Relaxed crystal structures

H3BO3 (R-3), relaxed in r2SCAN+rVV10:
{"group": "R-3", "cell": {"a": 6.966, "c": 8.897}, "sites": [["B", "6c", 0, 0, 0.3284], ["O", "18f", 0.2053, 0.4408, -0.0043], ["H", "18f", 0.2907, 0.3624, -0.0029]]}

H3B3O3 (R3), relaxed in r2SCAN+rVV10:
{"group": "R3", "cell": {"a": 6.564, "c": 8.315}, "sites": [["B", "9b", 0.2354, 0.0704, 0], ["O", "9b", 0.7647, 0.9297, 0.0006], ["H", "9b", 0.4387, 0.1296, -0.0039]]}

HBrO (P212121), relaxed in r2SCAN+rVV10:
{"group": "P2_12_12_1", "cell": {"a": 4.362, "b": 6.998, "c": 7.212}, "sites": [["O", "4a", 0.9594, 0.249, 0.0983], ["Br", "4a", 0.9993, 0.0053, 0.245], ["H", "4a", 1.1509, 0.2501, 0.0207]]}

LiOH (P213), relaxed in r2SCAN+rVV10:
{"group": "P2_13", "cell": {"a": 4.598}, "sites": [["Li", "4a", 0.1554, 0.1554, 0.1554], ["O", "4a", 0.7308, 0.7308, 0.7308], ["H", "4a", 0.8515, 0.8515, 0.8515]]}

H3AsO3 (R-3), relaxed in r2SCAN+rVV10:
{"group": "R-3", "cell": {"a": 7.269, "c": 9.362}, "sites": [["As", "6c", 0, 0, 0.2415], ["O", "18f", 0.2114, 0.4241, 0.0079], ["H", "18f", 0.2852, 0.3416, -0.0056]]}

H3AsO3 (R-3), relaxed in r2SCAN:
{"group": "R-3", "cell": {"a": 7.303, "c": 10.117}, "sites": [["As", "6c", 0, 0, 0.2443], ["O", "18f", 0.2035, 0.425, 0.0027], ["H", "18f", 0.2796, 0.3449, -0.0035]]}

H3AsO3 (P-3), relaxed in r2SCAN+rVV10:
{"group": "P-3", "cell": {"a": 7.211, "c": 4.065}, "sites": [["As", "2d", "1/3", "2/3", 0.8228], ["O", "6g", 0.23, 0.4247, 0.0607], ["H", "6g", 0.2896, 0.3342, -0.0125]]}

H2SeO4 (P-4), relaxed in r2SCAN+rVV10:
{"group": "P-4", "cell": {"a": 4.41, "c": 4.203}, "sites": [["Se", "1a", 0, 0, 0], ["O", "4h", 0.1502, 0.2723, 0.219], ["H", "2g", 0, 0.5, 0.2177]]}

H3AsO3 (R3), relaxed in r2SCAN+rVV10:
{"group": "R3", "cell": {"a": 7.651, "c": 4.617}, "sites": [["As", "3a", 0, 0, 0.22], ["O", "9b", 0.2228, 0.079, 0.0085], ["H", "9b", 0.3402, 0.1147, 0.1357]]}

H3AsO3 (R3c), relaxed in r2SCAN+rVV10:
{"group": "R3c", "cell": {"a": 7.63, "c": 8.797}, "sites": [["As", "6a", 0, 0, 0.886], ["O", "18b", 0.2201, 0.0652, -0.0025], ["H", "18b", 0.3392, 0.173, 0.9462]]}
